Relaxed structures from a DFT study of an adlayer of acac on Mo(111)

They can include metastable forms and reference structures, such as a clean host or a free molecule. Learned potentials proposed many of the starting structures, and made any amorphous part.

A slab (C10H14Mo108O4), relaxed in rev-vdW-DF2 with the first 54 atoms held:
136
Lattice="13.3588 0 0 -6.6794 11.5691 0 0 0 30" pbc="T T F"
Mo 0 2.571 6
Mo 4.453 2.571 6
Mo 8.906 2.571 6
Mo -2.226 6.427 6
Mo 2.227 6.427 6
Mo 6.679 6.427 6
Mo -4.453 10.284 6
Mo 0 10.284 6
Mo 4.453 10.284 6
Mo 2.227 1.286 6.909
Mo 6.679 1.286 6.909
Mo 11.132 1.286 6.909
Mo 0 5.142 6.909
Mo 4.453 5.142 6.909
Mo 8.906 5.142 6.909
Mo -2.226 8.998 6.909
Mo 2.226 8.998 6.909
Mo 6.679 8.998 6.909
Mo 0 0 7.818
Mo 4.453 0 7.818
Mo 8.906 0 7.818
Mo -2.227 3.856 7.818
Mo 2.226 3.856 7.818
Mo 6.679 3.856 7.818
Mo -4.453 7.713 7.818
Mo 0 7.713 7.818
Mo 4.453 7.713 7.818
Mo 0 2.571 8.727
Mo 4.453 2.571 8.727
Mo 8.906 2.571 8.727
Mo -2.226 6.427 8.727
Mo 2.227 6.427 8.727
Mo 6.679 6.427 8.727
Mo -4.453 10.284 8.727
Mo 0 10.284 8.727
Mo 4.453 10.284 8.727
Mo 2.227 1.286 9.636
Mo 6.679 1.286 9.636
Mo 11.132 1.286 9.636
Mo 0 5.142 9.636
Mo 4.453 5.142 9.636
Mo 8.906 5.142 9.636
Mo -2.226 8.998 9.636
Mo 2.226 8.998 9.636
Mo 6.679 8.998 9.636
Mo 0 0 10.545
Mo 4.453 0 10.545
Mo 8.906 0 10.545
Mo -2.227 3.856 10.545
Mo 2.226 3.856 10.545
Mo 6.679 3.856 10.545
Mo -4.453 7.713 10.545
Mo 0 7.713 10.545
Mo 4.453 7.713 10.545
Mo 0.002 2.57 11.468
Mo 4.455 2.577 11.461
Mo 8.903 2.571 11.467
Mo -2.228 6.427 11.471
Mo 2.227 6.431 11.471
Mo 6.679 6.427 11.464
Mo -4.45 10.284 11.469
Mo -0.001 10.282 11.472
Mo 4.453 10.281 11.458
Mo 2.227 1.284 12.384
Mo 6.694 1.278 12.365
Mo 11.136 1.279 12.375
Mo -0.002 5.137 12.401
Mo 8.9 5.13 12.405
Mo 4.451 5.17 12.362
Mo -2.224 9.003 12.402
Mo 2.213 8.992 12.364
Mo 6.693 8.997 12.35
Mo 4.476 0.019 13.288
Mo 6.657 3.849 13.316
Mo 11.129 3.849 13.312
Mo 2.25 3.871 13.3
Mo -4.455 7.716 13.312
Mo 0.001 7.718 13.315
Mo 4.449 7.721 13.302
Mo -6.663 11.556 13.292
Mo 2.21 11.552 13.281
Mo 4.447 2.58 14.129
Mo 4.454 10.286 14.139
Mo 0.022 2.57 14.24
Mo 8.894 2.553 14.243
Mo -2.244 6.429 14.249
Mo 2.219 6.402 14.24
Mo 6.69 6.432 14.213
Mo -4.454 10.3 14.233
Mo -0.008 10.319 14.256
Mo 2.24 1.303 15.034
Mo 11.139 1.262 15.005
Mo -0.008 5.126 15.035
Mo 8.863 5.106 15.041
Mo -2.238 9.01 15.035
Mo 6.72 1.314 15.092
Mo 4.485 5.221 15.077
Mo 2.215 8.964 15.068
Mo 6.688 8.977 15.052
Mo 11.134 3.847 15.747
Mo 13.285 0.01 15.842
Mo 4.405 0.065 15.838
Mo 2.247 3.798 15.849
Mo 6.595 3.83 15.845
Mo -4.399 7.677 15.759
Mo -0.072 7.677 15.754
Mo 4.459 7.825 15.832
Mo 2.342 11.538 15.842
O 6.311 2.089 17.058
O 5.019 4.64 17.07
O 5.924 8.8 17.055
O 3.054 8.857 17.063
C 5.049 1.593 17.425
C 3.925 3.91 17.503
H 2.011 5.118 17.452
C 5.802 10.117 17.494
C 3.23 10.192 17.463
H -5.534 11.114 17.487
H -1.405 10.937 17.643
H 1.219 11.187 17.559
C 3.98 2.517 17.708
C 4.537 10.699 17.741
C 2.84 4.724 18.155
C 2.054 10.75 18.222
C 7.027 10.654 18.183
H 11.24 0.076 18.288
C 5.128 0.334 18.253
H 3.141 2.094 18.266
H 3.256 5.664 18.547
H 7.592 9.833 18.653
H 1.518 9.952 18.762
H 4.227 0.179 18.863
H 6.015 0.339 18.907
H -6.573 11.42 18.933
H 2.341 11.55 18.919
H 2.323 4.176 18.955

A slab (C10H14Mo108O4), relaxed in rev-vdW-DF2 with the first 54 atoms held:
136
Lattice="13.3588 0 0 -6.6794 11.5691 0 0 0 30" pbc="T T F"
Mo 0 2.571 6
Mo 4.453 2.571 6
Mo 8.906 2.571 6
Mo -2.226 6.427 6
Mo 2.227 6.427 6
Mo 6.679 6.427 6
Mo -4.453 10.284 6
Mo 0 10.284 6
Mo 4.453 10.284 6
Mo 2.227 1.286 6.909
Mo 6.679 1.286 6.909
Mo 11.132 1.286 6.909
Mo 0 5.142 6.909
Mo 4.453 5.142 6.909
Mo 8.906 5.142 6.909
Mo -2.226 8.998 6.909
Mo 2.226 8.998 6.909
Mo 6.679 8.998 6.909
Mo 0 0 7.818
Mo 4.453 0 7.818
Mo 8.906 0 7.818
Mo -2.227 3.856 7.818
Mo 2.226 3.856 7.818
Mo 6.679 3.856 7.818
Mo -4.453 7.713 7.818
Mo 0 7.713 7.818
Mo 4.453 7.713 7.818
Mo 0 2.571 8.727
Mo 4.453 2.571 8.727
Mo 8.906 2.571 8.727
Mo -2.226 6.427 8.727
Mo 2.227 6.427 8.727
Mo 6.679 6.427 8.727
Mo -4.453 10.284 8.727
Mo 0 10.284 8.727
Mo 4.453 10.284 8.727
Mo 2.227 1.286 9.636
Mo 6.679 1.286 9.636
Mo 11.132 1.286 9.636
Mo 0 5.142 9.636
Mo 4.453 5.142 9.636
Mo 8.906 5.142 9.636
Mo -2.226 8.998 9.636
Mo 2.226 8.998 9.636
Mo 6.679 8.998 9.636
Mo 0 0 10.545
Mo 4.453 0 10.545
Mo 8.906 0 10.545
Mo -2.227 3.856 10.545
Mo 2.226 3.856 10.545
Mo 6.679 3.856 10.545
Mo -4.453 7.713 10.545
Mo 0 7.713 10.545
Mo 4.453 7.713 10.545
Mo -0.003 2.575 11.464
Mo 4.457 2.562 11.464
Mo 8.904 2.573 11.464
Mo -2.225 6.423 11.469
Mo 2.227 6.43 11.466
Mo 6.682 6.428 11.462
Mo -4.454 10.284 11.466
Mo 0.004 10.284 11.471
Mo 4.449 10.278 11.461
Mo 2.224 1.282 12.4
Mo 6.688 1.277 12.396
Mo 11.132 1.277 12.357
Mo -0.002 5.138 12.409
Mo 4.45 5.128 12.353
Mo 8.916 5.135 12.397
Mo -2.219 8.998 12.394
Mo 2.231 9.002 12.405
Mo 6.67 9.003 12.393
Mo 8.927 0.013 13.287
Mo 13.342 0.011 13.266
Mo 11.133 3.841 13.299
Mo 2.244 3.861 13.273
Mo 6.658 3.867 13.283
Mo -4.452 7.716 13.292
Mo 0.007 7.715 13.309
Mo 4.455 7.686 13.289
Mo -2.224 11.567 13.296
Mo 0.024 2.569 14.233
Mo 4.467 2.576 14.21
Mo 8.867 2.574 14.209
Mo 2.225 6.414 14.23
Mo 6.692 6.404 14.184
Mo -4.474 10.292 14.25
Mo 4.438 10.294 14.213
Mo -2.22 6.434 14.268
Mo 0.038 10.31 14.272
Mo 2.218 1.293 15.022
Mo 6.704 1.279 15.038
Mo 11.145 1.293 15.043
Mo 0.008 5.129 15.032
Mo 8.905 5.124 15.024
Mo -2.223 9.01 15.013
Mo 2.261 8.981 15.036
Mo 6.645 8.998 15.007
Mo 4.445 5.135 15.053
Mo -4.425 7.708 15.729
Mo -0.003 7.717 15.744
Mo -2.229 11.53 15.739
Mo 11.102 3.853 15.787
Mo 4.509 7.687 15.795
Mo 6.656 11.527 15.84
Mo 2.247 3.817 15.851
Mo 6.628 3.83 15.892
Mo 2.278 11.56 15.879
O 10.969 2.129 17.016
O 4.656 5.97 17.018
C 9.848 1.441 17.488
C 5.774 5.276 17.503
H 8.566 3.164 17.557
O 3.214 3.581 17.579
H 7.06 7.003 17.63
O 5.69 11.286 17.572
H 4.995 8.811 17.872
C 10.046 0.106 18.018
H 3.902 1.093 17.959
C 4.371 3.178 18.047
C 5.54 3.949 18.04
C 4.522 10.884 18.019
C 8.877 2.331 18.22
C 6.739 6.154 18.263
H 7.982 1.778 18.538
H 7.633 5.6 18.581
C 4.53 9.511 18.61
H 2.531 11.275 18.607
C 4.338 1.823 18.683
H 6.353 3.548 18.654
H 3.532 9.15 18.886
H 5.326 1.474 19.006
H 9.363 2.774 19.112
H 6.245 6.571 19.164
H 3.643 1.825 19.538
H 5.201 9.477 19.484

A slab (C15H21Mo108O6), relaxed in rev-vdW-DF2 with the first 54 atoms held:
150
Lattice="13.3588 0 0 -6.6794 11.5691 0 0 0 30" pbc="T T F"
Mo 0 2.571 6
Mo 4.453 2.571 6
Mo 8.906 2.571 6
Mo -2.226 6.427 6
Mo 2.227 6.427 6
Mo 6.679 6.427 6
Mo -4.453 10.284 6
Mo 0 10.284 6
Mo 4.453 10.284 6
Mo 2.227 1.286 6.909
Mo 6.679 1.286 6.909
Mo 11.132 1.286 6.909
Mo 0 5.142 6.909
Mo 4.453 5.142 6.909
Mo 8.906 5.142 6.909
Mo -2.226 8.998 6.909
Mo 2.226 8.998 6.909
Mo 6.679 8.998 6.909
Mo 0 0 7.818
Mo 4.453 0 7.818
Mo 8.906 0 7.818
Mo -2.227 3.856 7.818
Mo 2.226 3.856 7.818
Mo 6.679 3.856 7.818
Mo -4.453 7.713 7.818
Mo 0 7.713 7.818
Mo 4.453 7.713 7.818
Mo 0 2.571 8.727
Mo 4.453 2.571 8.727
Mo 8.906 2.571 8.727
Mo -2.226 6.427 8.727
Mo 2.227 6.427 8.727
Mo 6.679 6.427 8.727
Mo -4.453 10.284 8.727
Mo 0 10.284 8.727
Mo 4.453 10.284 8.727
Mo 2.227 1.286 9.636
Mo 6.679 1.286 9.636
Mo 11.132 1.286 9.636
Mo 0 5.142 9.636
Mo 4.453 5.142 9.636
Mo 8.906 5.142 9.636
Mo -2.226 8.998 9.636
Mo 2.226 8.998 9.636
Mo 6.679 8.998 9.636
Mo 0 0 10.545
Mo 4.453 0 10.545
Mo 8.906 0 10.545
Mo -2.227 3.856 10.545
Mo 2.226 3.856 10.545
Mo 6.679 3.856 10.545
Mo -4.453 7.713 10.545
Mo 0 7.713 10.545
Mo 4.453 7.713 10.545
Mo 0.003 2.569 11.472
Mo 4.451 2.575 11.466
Mo 8.905 2.571 11.473
Mo -2.221 6.427 11.465
Mo 2.227 6.427 11.462
Mo 6.68 6.431 11.472
Mo -4.452 10.283 11.472
Mo -0.004 10.282 11.472
Mo 4.449 10.279 11.465
Mo 2.212 1.275 12.367
Mo 6.682 1.289 12.383
Mo 11.13 1.283 12.384
Mo 0.02 5.121 12.355
Mo 8.912 5.137 12.384
Mo 4.463 5.167 12.356
Mo -2.226 9.014 12.367
Mo 2.201 8.992 12.356
Mo 6.696 8.989 12.366
Mo 4.429 0.002 13.289
Mo 2.238 3.848 13.313
Mo -2.204 3.853 13.309
Mo 6.67 3.879 13.31
Mo -4.437 7.732 13.288
Mo -0.012 7.707 13.314
Mo 4.453 7.726 13.313
Mo 6.69 11.546 13.287
Mo 2.211 11.55 13.31
Mo 4.457 2.583 14.127
Mo -2.215 6.418 14.128
Mo 4.444 10.277 14.127
Mo -0.008 2.557 14.225
Mo 8.906 2.571 14.231
Mo 2.227 6.426 14.187
Mo 6.698 6.427 14.227
Mo -4.452 10.282 14.245
Mo -0.008 10.299 14.229
Mo 6.663 1.313 15.031
Mo 11.118 1.255 15.029
Mo 8.94 5.142 15.029
Mo 2.186 1.308 15.088
Mo 0.077 5.119 15.067
Mo 4.436 5.216 15.067
Mo 2.172 8.946 15.068
Mo -2.186 9.019 15.089
Mo 6.678 8.951 15.088
Mo 8.957 0.014 15.848
Mo 4.48 0.117 15.835
Mo 2.337 3.815 15.838
Mo 6.673 3.803 15.847
Mo 11.091 3.893 15.848
Mo -4.364 7.629 15.836
Mo -0.087 7.639 15.836
Mo 4.433 7.824 15.837
Mo 6.56 11.535 15.836
O 2.593 2.088 17.073
O 3.897 4.635 17.064
O -0.147 5.878 17.064
O -1.713 8.274 17.072
O 2.94 8.758 17.067
O 5.798 8.911 17.072
C 3.86 1.596 17.446
H -1.198 3.034 17.43
H 6.863 5.163 17.436
C -2.771 7.417 17.439
C 5.588 10.255 17.441
H 1.001 11.08 17.435
C 4.989 3.907 17.51
C -1.321 5.29 17.505
C 3.021 10.069 17.508
H -4.584 8.711 17.645
H -3.042 10.948 17.635
H -5.746 11.19 17.633
C 4.926 2.519 17.733
C -2.498 6.031 17.723
C 4.252 10.714 17.726
C -1.146 3.94 18.147
C 6.069 4.733 18.156
C 1.765 10.591 18.152
H 10.873 0.086 18.28
C 3.78 0.33 18.264
H 5.769 2.097 18.284
H 10.078 5.509 18.279
C -3.826 8.111 18.267
C 6.72 10.824 18.261
H -0.124 3.841 18.547
H 5.638 5.654 18.58
H 1.175 9.756 18.561
H 13.084 0.109 18.876
H 4.682 0.168 18.872
H 2.89 0.321 18.916
H -1.882 3.753 18.941
H 6.614 4.178 18.933
H 8.947 7.407 18.873
H -3.387 8.884 18.921
H 7.182 10.056 18.904
H 1.972 11.329 18.94

A slab (C15H21Mo108O6), relaxed in rev-vdW-DF2 with the first 54 atoms held:
150
Lattice="13.3588 0 0 -6.6794 11.5691 0 0 0 30" pbc="T T F"
Mo 0 2.571 6
Mo 4.453 2.571 6
Mo 8.906 2.571 6
Mo -2.226 6.427 6
Mo 2.227 6.427 6
Mo 6.679 6.427 6
Mo -4.453 10.284 6
Mo 0 10.284 6
Mo 4.453 10.284 6
Mo 2.227 1.286 6.909
Mo 6.679 1.286 6.909
Mo 11.132 1.286 6.909
Mo 0 5.142 6.909
Mo 4.453 5.142 6.909
Mo 8.906 5.142 6.909
Mo -2.226 8.998 6.909
Mo 2.226 8.998 6.909
Mo 6.679 8.998 6.909
Mo 0 0 7.818
Mo 4.453 0 7.818
Mo 8.906 0 7.818
Mo -2.227 3.856 7.818
Mo 2.226 3.856 7.818
Mo 6.679 3.856 7.818
Mo -4.453 7.713 7.818
Mo 0 7.713 7.818
Mo 4.453 7.713 7.818
Mo 0 2.571 8.727
Mo 4.453 2.571 8.727
Mo 8.906 2.571 8.727
Mo -2.226 6.427 8.727
Mo 2.227 6.427 8.727
Mo 6.679 6.427 8.727
Mo -4.453 10.284 8.727
Mo 0 10.284 8.727
Mo 4.453 10.284 8.727
Mo 2.227 1.286 9.636
Mo 6.679 1.286 9.636
Mo 11.132 1.286 9.636
Mo 0 5.142 9.636
Mo 4.453 5.142 9.636
Mo 8.906 5.142 9.636
Mo -2.226 8.998 9.636
Mo 2.226 8.998 9.636
Mo 6.679 8.998 9.636
Mo 0 0 10.545
Mo 4.453 0 10.545
Mo 8.906 0 10.545
Mo -2.227 3.856 10.545
Mo 2.226 3.856 10.545
Mo 6.679 3.856 10.545
Mo -4.453 7.713 10.545
Mo 0 7.713 10.545
Mo 4.453 7.713 10.545
Mo 0.001 2.571 11.472
Mo 4.453 2.572 11.465
Mo 8.902 2.572 11.473
Mo -2.234 6.425 11.465
Mo 2.224 6.431 11.472
Mo 6.681 6.424 11.469
Mo -4.453 10.285 11.467
Mo 0.004 10.284 11.471
Mo 4.459 10.284 11.464
Mo 2.217 1.285 12.389
Mo 6.695 1.271 12.364
Mo 11.139 1.298 12.364
Mo 0 5.141 12.382
Mo 8.881 5.123 12.366
Mo 4.446 5.156 12.358
Mo -2.223 9.011 12.358
Mo 2.227 8.995 12.383
Mo 6.705 8.987 12.359
Mo 8.919 0.012 13.286
Mo 6.665 3.844 13.316
Mo 2.234 3.874 13.305
Mo 11.104 3.852 13.303
Mo -4.445 7.701 13.314
Mo -0.019 7.726 13.294
Mo 4.47 7.711 13.299
Mo -2.207 11.567 13.292
Mo 6.673 11.564 13.325
Mo 4.447 2.561 14.13
Mo -2.236 6.414 14.127
Mo 4.461 10.268 14.126
Mo 8.921 2.543 14.234
Mo -0.016 2.591 14.231
Mo 2.226 6.421 14.227
Mo 6.647 6.436 14.216
Mo -4.422 10.286 14.209
Mo -0.011 10.272 14.233
Mo 2.201 1.279 15.037
Mo -0.025 5.151 15.028
Mo 2.242 8.998 15.015
Mo 6.71 1.28 15.081
Mo 11.187 1.299 15.089
Mo 8.815 5.127 15.077
Mo 4.455 5.161 15.078
Mo -2.256 9.013 15.08
Mo 6.766 8.996 15.07
Mo 4.419 0.093 15.839
Mo 2.24 3.795 15.837
Mo 6.57 3.794 15.839
Mo -2.208 3.946 15.848
Mo -4.364 7.646 15.837
Mo -0.033 7.638 15.832
Mo 4.418 7.816 15.842
Mo 2.313 11.469 15.829
Mo 6.626 11.52 15.846
O 11.657 0.571 17.069
O 6.398 2.055 17.078
O 4.978 4.526 17.071
O 9.055 5.897 17.082
O -2.73 8.288 17.057
O 6.559 9.751 17.071
H 10.117 3.072 17.43
C -1.67 7.443 17.432
C 3.915 11.283 17.422
C 5.169 1.52 17.486
C 3.898 3.748 17.492
H 2.075 5.065 17.525
C 10.239 5.318 17.515
H 5.442 6.903 17.457
C 5.378 9.159 17.497
H -1.313 10.856 17.517
H 0.127 8.764 17.647
H 8.771 0.993 17.672
C -1.942 6.06 17.721
C 4.196 9.895 17.705
C 4.056 2.364 17.755
C 5.289 0.204 18.208
C 10.08 3.966 18.156
C 2.829 4.529 18.211
C 5.545 7.809 18.151
C 9.542 0.393 18.27
H 3.231 1.892 18.294
H -1.151 5.539 18.268
C -0.622 8.143 18.262
H 3.415 9.374 18.264
H 6.575 7.692 18.521
H 9.067 3.86 18.578
H 6.239 0.144 18.766
H 3.271 5.374 18.765
H 4.445 0.016 18.886
H 9.986 1.153 18.935
H 10.835 3.772 18.931
H 2.244 3.9 18.898
H -0.028 7.436 18.858
H -1.073 8.896 18.93
H 2.294 11.242 18.876
H 4.833 7.652 18.975

A slab (C15H21Mo108O6), relaxed in rev-vdW-DF2 with the first 54 atoms held:
150
Lattice="13.3588 0 0 -6.6794 11.5691 0 0 0 30" pbc="T T F"
Mo 0 2.571 6
Mo 4.453 2.571 6
Mo 8.906 2.571 6
Mo -2.226 6.427 6
Mo 2.227 6.427 6
Mo 6.679 6.427 6
Mo -4.453 10.284 6
Mo 0 10.284 6
Mo 4.453 10.284 6
Mo 2.227 1.286 6.909
Mo 6.679 1.286 6.909
Mo 11.132 1.286 6.909
Mo 0 5.142 6.909
Mo 4.453 5.142 6.909
Mo 8.906 5.142 6.909
Mo -2.226 8.998 6.909
Mo 2.226 8.998 6.909
Mo 6.679 8.998 6.909
Mo 0 0 7.818
Mo 4.453 0 7.818
Mo 8.906 0 7.818
Mo -2.227 3.856 7.818
Mo 2.226 3.856 7.818
Mo 6.679 3.856 7.818
Mo -4.453 7.713 7.818
Mo 0 7.713 7.818
Mo 4.453 7.713 7.818
Mo 0 2.571 8.727
Mo 4.453 2.571 8.727
Mo 8.906 2.571 8.727
Mo -2.226 6.427 8.727
Mo 2.227 6.427 8.727
Mo 6.679 6.427 8.727
Mo -4.453 10.284 8.727
Mo 0 10.284 8.727
Mo 4.453 10.284 8.727
Mo 2.227 1.286 9.636
Mo 6.679 1.286 9.636
Mo 11.132 1.286 9.636
Mo 0 5.142 9.636
Mo 4.453 5.142 9.636
Mo 8.906 5.142 9.636
Mo -2.226 8.998 9.636
Mo 2.226 8.998 9.636
Mo 6.679 8.998 9.636
Mo 0 0 10.545
Mo 4.453 0 10.545
Mo 8.906 0 10.545
Mo -2.227 3.856 10.545
Mo 2.226 3.856 10.545
Mo 6.679 3.856 10.545
Mo -4.453 7.713 10.545
Mo 0 7.713 10.545
Mo 4.453 7.713 10.545
Mo 0.001 2.57 11.472
Mo 4.453 2.571 11.465
Mo 8.902 2.572 11.473
Mo -2.233 6.425 11.465
Mo 2.225 6.431 11.472
Mo 6.681 6.424 11.469
Mo -4.453 10.284 11.467
Mo 0.004 10.284 11.471
Mo 4.459 10.284 11.464
Mo 2.218 1.285 12.389
Mo 6.695 1.271 12.363
Mo 11.139 1.298 12.364
Mo 0.001 5.141 12.382
Mo 8.881 5.123 12.366
Mo 4.446 5.156 12.358
Mo -2.223 9.011 12.358
Mo 2.227 8.995 12.383
Mo 6.706 8.986 12.359
Mo 8.92 0.011 13.286
Mo 6.665 3.843 13.315
Mo 2.234 3.874 13.305
Mo 11.104 3.852 13.303
Mo -4.445 7.7 13.315
Mo -0.019 7.725 13.293
Mo 4.47 7.71 13.299
Mo -2.206 11.567 13.292
Mo 6.673 11.564 13.325
Mo 4.447 2.56 14.13
Mo -2.236 6.414 14.127
Mo 4.462 10.268 14.126
Mo 8.921 2.542 14.234
Mo -0.016 2.591 14.231
Mo 2.227 6.421 14.228
Mo 6.648 6.436 14.216
Mo -4.421 10.285 14.209
Mo -0.011 10.272 14.233
Mo 2.202 1.278 15.037
Mo -0.024 5.151 15.028
Mo 2.242 8.998 15.015
Mo 6.711 1.279 15.08
Mo 11.187 1.299 15.088
Mo 8.816 5.127 15.077
Mo 4.456 5.16 15.078
Mo -2.256 9.012 15.08
Mo 6.767 8.996 15.07
Mo 4.419 0.093 15.839
Mo 2.24 3.794 15.838
Mo 6.571 3.793 15.839
Mo -2.207 3.945 15.847
Mo -4.363 7.645 15.838
Mo -0.033 7.638 15.831
Mo 4.418 7.816 15.842
Mo 2.314 11.468 15.828
Mo 6.627 11.519 15.846
O 11.656 0.567 17.069
O 6.403 2.053 17.077
O 4.979 4.521 17.07
O 9.058 5.895 17.082
O -2.729 8.288 17.058
O 6.562 9.749 17.071
H 10.119 3.071 17.43
C -1.669 7.444 17.432
C 3.915 11.277 17.42
C 5.176 1.517 17.487
C 3.901 3.742 17.493
H 2.084 5.066 17.527
C 10.243 5.317 17.515
H 5.429 6.898 17.459
C 5.382 9.155 17.496
H -1.315 10.851 17.515
H 0.132 8.76 17.646
H 8.775 0.991 17.675
C -1.939 6.06 17.721
C 4.198 9.89 17.703
C 4.061 2.358 17.757
C 5.297 0.2 18.207
C 10.086 3.965 18.157
C 2.833 4.524 18.213
C 5.549 7.805 18.15
C 9.542 0.386 18.271
H 3.236 1.886 18.296
H -1.147 5.541 18.267
C -0.619 8.143 18.261
H 3.418 9.367 18.263
H 6.583 7.682 18.506
H 9.075 3.859 18.583
H 6.252 0.136 18.756
H 3.279 5.365 18.77
H 4.458 0.014 18.893
H 9.987 1.14 18.941
H 10.845 3.771 18.927
H 2.246 3.895 18.896
H -0.027 7.436 18.859
H -1.068 8.899 18.927
H 2.292 11.232 18.871
H 4.847 7.653 18.983

A slab (C15H21Mo108O6), relaxed in rev-vdW-DF2 with the first 54 atoms held:
150
Lattice="13.3588 0 0 -6.6794 11.5691 0 0 0 30" pbc="T T F"
Mo 0 2.571 6
Mo 4.453 2.571 6
Mo 8.906 2.571 6
Mo -2.226 6.427 6
Mo 2.227 6.427 6
Mo 6.679 6.427 6
Mo -4.453 10.284 6
Mo 0 10.284 6
Mo 4.453 10.284 6
Mo 2.227 1.286 6.909
Mo 6.679 1.286 6.909
Mo 11.132 1.286 6.909
Mo 0 5.142 6.909
Mo 4.453 5.142 6.909
Mo 8.906 5.142 6.909
Mo -2.226 8.998 6.909
Mo 2.226 8.998 6.909
Mo 6.679 8.998 6.909
Mo 0 0 7.818
Mo 4.453 0 7.818
Mo 8.906 0 7.818
Mo -2.227 3.856 7.818
Mo 2.226 3.856 7.818
Mo 6.679 3.856 7.818
Mo -4.453 7.713 7.818
Mo 0 7.713 7.818
Mo 4.453 7.713 7.818
Mo 0 2.571 8.727
Mo 4.453 2.571 8.727
Mo 8.906 2.571 8.727
Mo -2.226 6.427 8.727
Mo 2.227 6.427 8.727
Mo 6.679 6.427 8.727
Mo -4.453 10.284 8.727
Mo 0 10.284 8.727
Mo 4.453 10.284 8.727
Mo 2.227 1.286 9.636
Mo 6.679 1.286 9.636
Mo 11.132 1.286 9.636
Mo 0 5.142 9.636
Mo 4.453 5.142 9.636
Mo 8.906 5.142 9.636
Mo -2.226 8.998 9.636
Mo 2.226 8.998 9.636
Mo 6.679 8.998 9.636
Mo 0 0 10.545
Mo 4.453 0 10.545
Mo 8.906 0 10.545
Mo -2.227 3.856 10.545
Mo 2.226 3.856 10.545
Mo 6.679 3.856 10.545
Mo -4.453 7.713 10.545
Mo 0 7.713 10.545
Mo 4.453 7.713 10.545
Mo 0.001 2.571 11.47
Mo 4.454 2.572 11.465
Mo 8.903 2.573 11.472
Mo -2.234 6.424 11.464
Mo 2.224 6.431 11.472
Mo 6.68 6.423 11.469
Mo -4.452 10.285 11.466
Mo 0.005 10.283 11.472
Mo 4.458 10.284 11.464
Mo 2.219 1.284 12.388
Mo 6.696 1.271 12.364
Mo 11.139 1.3 12.364
Mo 0 5.14 12.38
Mo 8.882 5.122 12.369
Mo 4.446 5.156 12.358
Mo -2.223 9.011 12.358
Mo 2.227 8.995 12.383
Mo 6.704 8.987 12.359
Mo 8.919 0.013 13.288
Mo 6.668 3.844 13.318
Mo 2.236 3.873 13.303
Mo 11.105 3.852 13.309
Mo -0.02 7.723 13.294
Mo 4.468 7.711 13.298
Mo 8.91 7.7 13.312
Mo -2.204 11.567 13.292
Mo 6.674 11.563 13.322
Mo 4.448 2.56 14.13
Mo -2.241 6.421 14.125
Mo 4.459 10.271 14.127
Mo 8.919 2.545 14.239
Mo -0.004 2.584 14.227
Mo 2.221 6.418 14.23
Mo 6.647 6.436 14.213
Mo -4.421 10.285 14.207
Mo -0.009 10.27 14.235
Mo 2.206 1.276 15.036
Mo -0.033 5.137 15.027
Mo 2.24 8.997 15.017
Mo 6.71 1.279 15.084
Mo 11.189 1.305 15.085
Mo 8.822 5.129 15.089
Mo 4.456 5.163 15.077
Mo -2.256 9.011 15.079
Mo 6.764 8.998 15.068
Mo 4.42 0.089 15.84
Mo 2.24 3.798 15.836
Mo 6.57 3.794 15.842
Mo -2.21 3.96 15.831
Mo -0.031 7.628 15.829
Mo -4.372 7.654 15.837
Mo 4.417 7.82 15.841
Mo 2.315 11.472 15.831
Mo 6.63 11.524 15.843
O 11.668 0.59 17.068
O 6.394 2.051 17.078
O 4.976 4.524 17.069
O 9.003 5.919 17.081
O -2.725 8.265 17.051
O 6.555 9.757 17.067
C -1.685 7.395 17.418
C 3.925 11.306 17.424
C 5.165 1.517 17.487
C 3.897 3.747 17.495
H 2.079 5.07 17.52
C 10.172 5.294 17.522
H 5.423 6.911 17.465
C 5.371 9.169 17.491
H -1.318 10.852 17.523
H 8.78 1.018 17.649
C -1.988 6.019 17.71
H 0.11 8.72 17.653
C 4.195 9.918 17.705
C 4.054 2.364 17.758
H 9.128 3.453 17.986
C 5.285 0.202 18.212
C 2.828 4.531 18.209
C 5.533 7.822 18.153
C 9.547 0.423 18.258
H 3.227 1.893 18.296
H -1.217 5.492 18.281
C -0.63 8.076 18.256
H 3.41 9.402 18.263
C 9.882 4.119 18.438
H 6.563 7.702 18.52
H 10.794 3.533 18.649
H 6.235 0.144 18.77
H 3.27 5.375 18.765
H -0.028 7.357 18.829
H 4.441 0.016 18.89
H 9.986 1.194 18.912
H 2.239 3.904 18.893
H -1.079 8.811 18.945
H 2.297 11.279 18.87
H 4.823 7.672 18.979
H 9.483 4.471 19.409
